Relaxed crystal structures

Na2Bi2ZrTi3O12 (P4), relaxed in r2SCAN:
{"group": "P4", "cell": {"a": 5.447, "c": 8.022}, "sites": [["Bi", "2c", 0, 0.5, 0.06], ["Na", "2c", 0, 0.5, 0.5809], ["Zr", "1a", 0, 0, 0.3272], ["Ti", "1b", 0.5, 0.5, 0.3342], ["Ti", "1a", 0, 0, 0.807], ["Ti", "1b", 0.5, 0.5, 0.81], ["O", "1a", 0, 0, 0.0593], ["O", "1b", 0.5, 0.5, 0.057], ["O", "1a", 0, 0, 0.5766], ["O", "1b", 0.5, 0.5, 0.5654], ["O", "4d", 0.324, 0.1945, 0.2993], ["O", "4d", 0.2004, 0.2997, 0.8247]]}

Ca2Pb2ZrTi3O12 (P4), relaxed in r2SCAN:
{"group": "P4", "cell": {"a": 5.508, "c": 8.113}, "sites": [["Ca", "2c", 0, 0.5, 0.04], ["Pb", "2c", 0, 0.5, 0.5544], ["Zr", "1a", 0, 0, 0.2859], ["Ti", "1b", 0.5, 0.5, 0.29], ["Ti", "1a", 0, 0, 0.7949], ["Ti", "1b", 0.5, 0.5, 0.802], ["O", "1a", 0, 0, 0.02], ["O", "1b", 0.5, 0.5, 0.0201], ["O", "1a", 0, 0, 0.5404], ["O", "1b", 0.5, 0.5, 0.5225], ["O", "4d", 0.306, 0.2112, 0.2564], ["O", "4d", 0.2027, 0.2978, 0.786]]}

Pb3BiGaZrTi2O12 (P42mc), relaxed in r2SCAN:
{"group": "P4_2mc", "cell": {"a": 5.488, "c": 17.682}, "sites": [["Pb", "2a", 0, 0, -0.0001], ["Pb", "2b", 0.5, 0.5, 0], ["Bi", "2a", 0, 0, 0.2437], ["Pb", "2b", 0.5, 0.5, 0.2627], ["Zr", "2c", 0, 0.5, 0.1381], ["Ga", "2c", 0.5, 0, 0.1364], ["Ti", "2c", 0, 0.5, 0.3914], ["Ti", "2c", 0.5, 0, 0.3919], ["O", "2c", 0, 0.5, 0.0298], ["O", "2c", 0.5, 0, 0.0333], ["O", "2c", 0, 0.5, 0.29], ["O", "2c", 0.5, 0, 0.2935], ["O", "8f", 0.251, 0.2359, 0.1709], ["O", "8f", 0.2497, 0.2515, 0.4111]]}

Na4Sr4ZrTiO10 (P4), relaxed in r2SCAN:
{"group": "P4", "cell": {"a": 7.719, "c": 4.818}, "sites": [["Zr", "1a", 0, 0, 0.0246], ["Ti", "1b", 0.5, 0.5, 0.5599], ["Na", "4d", 0.2199, 0.386, 0.0015], ["Sr", "4d", 0.6858, 0.8941, 0.4985], ["O", "1a", 0, 0, 0.4608], ["O", "1b", 0.5, 0.5, 0.9259], ["O", "4d", 0.2612, 0.0677, 0.995], ["O", "4d", 0.7435, 0.5871, 0.4954]]}

Na2SrLa2ZrTi2O11 (P4bm), relaxed in r2SCAN:
{"group": "P4bm", "cell": {"a": 5.493, "c": 16.939}, "sites": [["Zr", "2a", 0, 0, 0.0042], ["O", "4c", 0.3275, 0.8275, 0.0083], ["O", "2a", 0, 0, 0.1261], ["La", "2b", 0.5, 0, 0.1423], ["O", "4c", 0.2416, 0.7416, 0.2399], ["Ti", "2a", 0, 0, 0.2629], ["O", "2a", 0, 0, 0.365], ["Na", "2b", 0.5, 0, 0.3674], ["Na", "2a", 0, 0, 0.4983], ["O", "2b", 0.5, 0, 0.5015], ["Ti", "2b", 0.5, 0, 0.6037], ["O", "4c", 0.25, 0.75, 0.626], ["La", "2a", 0, 0, 0.7213], ["O", "2b", 0.5, 0, 0.744], ["O", "2a", 0, 0, 0.8738], ["Sr", "2b", 0.5, 0, 0.8832]]}

Ca3ZnZr2Ti2O12 (P42/n), relaxed in r2SCAN:
{"group": "P4_2/n", "origin": 2, "cell": {"a": 7.752, "c": 7.808}, "sites": [["Ca", "2a", 0.25, 0.25, 0.25], ["Ca", "4e", 0.75, 0.25, 0.2265], ["Zn", "2b", 0.25, 0.25, 0.75], ["Zr", "4c", 0, 0, 0], ["Ti", "4d", 0, 0, 0.5], ["O", "8g", 0.0184, 0.2584, 0.069], ["O", "8g", 0.0394, 0.7583, 0.5521], ["O", "8g", 0.0626, 0.0629, 0.7424]]}

Ca3CdZr2Ti2O12 (P42), relaxed in r2SCAN:
{"group": "P4_2", "cell": {"a": 7.83, "c": 7.858}, "sites": [["Ca", "2a", 0, 0, 0.035], ["Ca", "2b", 0.5, 0.5, 0.9847], ["Cd", "2c", 0, 0.5, 0.0308], ["Ca", "2c", 0, 0.5, 0.5074], ["Zr", "4d", 0.2521, 0.2474, 0.2612], ["Ti", "4d", 0.2475, 0.2513, 0.7615], ["O", "4d", 0.5087, 0.2954, 0.214], ["O", "4d", 0.9928, 0.2044, 0.2993], ["O", "4d", 0.221, 0.5068, 0.3156], ["O", "4d", 0.2756, 0.9909, 0.1945], ["O", "4d", 0.3002, 0.1997, 0.5154], ["O", "4d", 0.203, 0.2977, 0.9995]]}

Ca3CdZrTi3O12 (P2), relaxed in r2SCAN:
{"group": "P2", "cell": {"a": 7.71, "b": 7.852, "c": 7.698, "beta": 89.85}, "sites": [["Ca", "1a", 0, 0.035, 0], ["Ca", "1a", 0, 0.543, 0], ["Ca", "1d", 0.5, 0.9862, 0.5], ["Ca", "1d", 0.5, 0.502, 0.5], ["Cd", "1c", 0.5, 0.0537, 0], ["Cd", "1b", 0, 0.5639, 0.5], ["Ca", "1c", 0.5, 0.5257, 0], ["Ca", "1b", 0, -0.0034, 0.5], ["Zr", "2e", 0.2457, 0.2658, 0.2554], ["Ti", "2e", 0.2534, 0.7766, 0.7573], ["Ti", "2e", 0.2551, 0.7655, 0.2449], ["Ti", "2e", 0.2423, 0.2785, 0.746], ["O", "2e", 0.3034, 0.2179, 0.5108], ["O", "2e", 0.1959, 0.2952, 0.9931], ["O", "2e", 0.5084, 0.3115, 0.2077], ["O", "2e", 0.9905, 0.1927, 0.2819], ["O", "2e", 0.2056, 0.5192, 0.2986], ["O", "2e", 0.2969, 1, 0.2077], ["O", "2e", 0.4998, 0.7148, 0.7212], ["O", "2e", 0.0006, 0.7992, 0.7804], ["O", "2e", 0.2317, 0.8077, 0.5025], ["O", "2e", 0.2646, 0.7048, 0.0013], ["O", "2e", 0.2969, 0.0011, 0.7992], ["O", "2e", 0.2038, 0.5067, 0.7056]]}

Ca3CdZrTi3O12 (P2), relaxed in HSEsol:
{"group": "P2", "cell": {"a": 7.637, "b": 7.765, "c": 7.626, "beta": 89.86}, "sites": [["Ca", "1a", 0, 0.035, 0], ["Ca", "1a", 0, 0.5431, 0], ["Ca", "1d", 0.5, 0.9875, 0.5], ["Ca", "1d", 0.5, 0.5029, 0.5], ["Cd", "1c", 0.5, 0.0537, 0], ["Cd", "1b", 0, 0.5631, 0.5], ["Ca", "1c", 0.5, 0.5272, 0], ["Ca", "1b", 0, -0.0033, 0.5], ["Zr", "2e", 0.246, 0.266, 0.2549], ["Ti", "2e", 0.2537, 0.7765, 0.7572], ["Ti", "2e", 0.2542, 0.766, 0.2456], ["Ti", "2e", 0.2427, 0.2784, 0.7463], ["O", "2e", 0.3038, 0.2199, 0.5109], ["O", "2e", 0.1957, 0.296, 0.9929], ["O", "2e", 0.5087, 0.3121, 0.2073], ["O", "2e", 0.9903, 0.1942, 0.2822], ["O", "2e", 0.2056, 0.5206, 0.2982], ["O", "2e", 0.2969, 0.0011, 0.2078], ["O", "2e", 0.4997, 0.7159, 0.7224], ["O", "2e", 0.0004, 0.8003, 0.779], ["O", "2e", 0.2328, 0.8081, 0.5022], ["O", "2e", 0.2636, 0.7067, 0.0012], ["O", "2e", 0.2964, 0.0026, 0.7984], ["O", "2e", 0.2041, 0.5082, 0.7061]]}

CaCdZrTiO6 (P42), relaxed in r2SCAN:
{"group": "P4_2", "cell": {"a": 7.813, "c": 7.842}, "sites": [["Ca", "2a", 0, 0, 0.038], ["Ca", "2b", 0.5, 0.5, 0.9867], ["Cd", "2c", 0, 0.5, 0.0434], ["Cd", "2c", 0, 0.5, 0.5092], ["Zr", "4d", 0.2533, 0.246, 0.2645], ["Ti", "4d", 0.2468, 0.2516, 0.765], ["O", "4d", 0.5092, 0.3088, 0.2258], ["O", "4d", 0.9927, 0.192, 0.2934], ["O", "4d", 0.2089, 0.5063, 0.3185], ["O", "4d", 0.2864, 0.9903, 0.194], ["O", "4d", 0.3008, 0.2008, 0.5181], ["O", "4d", 0.2031, 0.2961, 1.002]]}

Ca2CdZnZr2Ti2O12 (P42), relaxed in r2SCAN:
{"group": "P4_2", "cell": {"a": 7.742, "c": 7.768}, "sites": [["Ca", "2a", 0, 0, 0.04], ["Ca", "2b", 0.5, 0.5, 0.9909], ["Cd", "2c", 0, 0.5, 0.0676], ["Zn", "2c", 0, 0.5, 0.51], ["Zr", "4d", 0.2548, 0.2437, 0.2692], ["Ti", "4d", 0.2434, 0.2539, 0.7688], ["O", "4d", 0.5096, 0.3177, 0.2341], ["O", "4d", 0.9923, 0.1829, 0.2929], ["O", "4d", 0.1937, 0.5051, 0.3353], ["O", "4d", 0.3038, 0.9903, 0.1835], ["O", "4d", 0.3033, 0.2005, 0.5233], ["O", "4d", 0.1997, 0.2965, 0.006]]}

Ca3ZnZr2Ti2O12 (P42), relaxed in r2SCAN:
{"group": "P4_2", "cell": {"a": 7.78, "c": 7.744}, "sites": [["Ca", "2a", 0, 0, 0.04], ["Ca", "2b", 0.5, 0.5, 0.9933], ["Ca", "2c", 0, 0.5, 0.081], ["Zn", "2c", 0, 0.5, 0.5103], ["Zr", "4d", 0.257, 0.242, 0.2717], ["Ti", "4d", 0.2433, 0.2555, 0.7711], ["O", "4d", 0.5094, 0.3185, 0.2366], ["O", "4d", 0.9927, 0.1855, 0.2905], ["O", "4d", 0.1915, 0.5049, 0.3314], ["O", "4d", 0.3068, 0.9905, 0.1878], ["O", "4d", 0.3008, 0.2045, 0.5246], ["O", "4d", 0.2017, 0.2958, 0.0072]]}

LiCa2YZr2Ti2O12 (P42), relaxed in r2SCAN:
{"group": "P4_2", "cell": {"a": 7.775, "c": 7.799}, "sites": [["Ca", "2a", 0, 0, 0.04], ["Ca", "2b", 0.5, 0.5, 0.9896], ["Y", "2c", 0, 0.5, 0.1032], ["Li", "2c", 0, 0.5, 0.5105], ["Zr", "4d", 0.2612, 0.2382, 0.2708], ["Ti", "4d", 0.2389, 0.2586, 0.7703], ["O", "4d", 0.5106, 0.3159, 0.2302], ["O", "4d", 0.9939, 0.1947, 0.2861], ["O", "4d", 0.1985, 0.503, 0.3189], ["O", "4d", 0.2947, 0.988, 0.1893], ["O", "4d", 0.3064, 0.1978, 0.5209], ["O", "4d", 0.1973, 0.3012, 0.0057]]}

Ca2MgCdZr2Ti2O12 (P42), relaxed in r2SCAN:
{"group": "P4_2", "cell": {"a": 7.748, "c": 7.773}, "sites": [["Ca", "2a", 0, 0, 0.04], ["Ca", "2b", 0.5, 0.5, 0.9879], ["Cd", "2c", 0, 0.5, 0.0657], ["Mg", "2c", 0, 0.5, 0.5089], ["Zr", "4d", 0.2543, 0.2444, 0.268], ["Ti", "4d", 0.2429, 0.254, 0.7673], ["O", "4d", 0.5094, 0.3149, 0.2294], ["O", "4d", 0.9924, 0.1854, 0.294], ["O", "4d", 0.1959, 0.5048, 0.3331], ["O", "4d", 0.3012, 0.9905, 0.1826], ["O", "4d", 0.303, 0.1997, 0.5216], ["O", "4d", 0.2003, 0.2969, 0.0043]]}

Ca2CdZnZr2Ti2O12 (P42), relaxed in MS2:
{"group": "P4_2", "cell": {"a": 7.731, "c": 7.768}, "sites": [["Ca", "2a", 0, 0, 0.04], ["Ca", "2b", 0.5, 0.5, 0.9914], ["Cd", "2c", 0, 0.5, 0.0697], ["Zn", "2c", 0, 0.5, 0.5101], ["Zr", "4d", 0.255, 0.2433, 0.2694], ["Ti", "4d", 0.2436, 0.2538, 0.7692], ["O", "4d", 0.5095, 0.3182, 0.2346], ["O", "4d", 0.9923, 0.1826, 0.2929], ["O", "4d", 0.1938, 0.5053, 0.3359], ["O", "4d", 0.3039, 0.9903, 0.1829], ["O", "4d", 0.3033, 0.2007, 0.5236], ["O", "4d", 0.1996, 0.2964, 0.0065]]}
